Relaxed point defects in Cs2HgTe (Fm-3m)

Each is one defect in a periodic cell, named by the atoms that it adds and removes. Nearby atoms may have rearranged, and its site needn't be the most stable one. Unless it was free, the lattice is the bulk crystal's, which may come from another functional.

One Te vacancy (Cs32Hg16Te15), relaxed in r2SCANh:
63
Lattice="-8.9976 8.9976 -8.9976 8.9976 8.9976 -8.9976 8.9976 -8.9976 -8.9976" pbc="T T T"
Te 8.983 8.983 -22.494
Cs 2.262 2.262 -20.246
Cs 6.736 2.262 -20.246
Cs 2.262 6.736 -20.246
Cs 6.736 6.736 -20.246
Te 13.496 0.015 -17.98
Te 9.013 4.499 -18.01
Te 4.499 9.013 -18.01
Te 0.015 13.496 -17.98
Hg 4.499 4.499 -17.868
Cs 2.179 2.179 -15.816
Cs 6.818 2.179 -15.816
Cs 2.179 6.818 -15.816
Cs 6.818 6.818 -15.816
Cs 2.262 -2.25 -15.733
Cs 6.736 -2.25 -15.733
Cs -2.25 2.262 -15.733
Cs 11.248 2.262 -15.733
Cs -2.25 6.736 -15.733
Cs 11.248 6.736 -15.733
Cs 2.262 11.248 -15.733
Cs 6.736 11.248 -15.733
Te 9.013 -0.015 -13.496
Hg 13.496 0 -13.496
Hg 4.499 0.128 -13.496
Hg 0.128 4.499 -13.496
Hg 8.87 4.499 -13.496
Hg 4.499 8.87 -13.496
Te -0.015 9.013 -13.496
Hg 0 13.496 -13.496
Cs 2.262 -2.25 -11.26
Cs 6.736 -2.25 -11.26
Cs -2.25 2.262 -11.26
Cs 11.248 2.262 -11.26
Cs -2.25 6.736 -11.26
Cs 11.248 6.736 -11.26
Cs 2.262 11.248 -11.26
Cs 6.736 11.248 -11.26
Cs 2.179 2.179 -11.177
Cs 6.818 2.179 -11.177
Cs 2.179 6.818 -11.177
Cs 6.818 6.818 -11.177
Hg 4.499 4.499 -9.125
Hg 4.499 -4.499 -8.998
Te 8.983 -4.499 -9.013
Hg 0 0 -8.998
Te 4.499 -0.015 -8.983
Hg 8.998 0 -8.998
Hg -4.499 4.499 -8.998
Te -0.015 4.499 -8.983
Te -4.499 8.983 -9.013
Hg 0 8.998 -8.998
Cs 2.262 2.262 -6.747
Cs 6.736 2.262 -6.747
Cs 2.262 6.736 -6.747
Cs 6.736 6.736 -6.747
Te 4.499 -4.499 -4.499
Te 0.015 0.015 -4.499
Hg 4.499 0 -4.499
Te -4.499 4.499 -4.499
Hg 0 4.499 -4.499
Te 4.499 4.499 -4.499
Hg 0 0 0
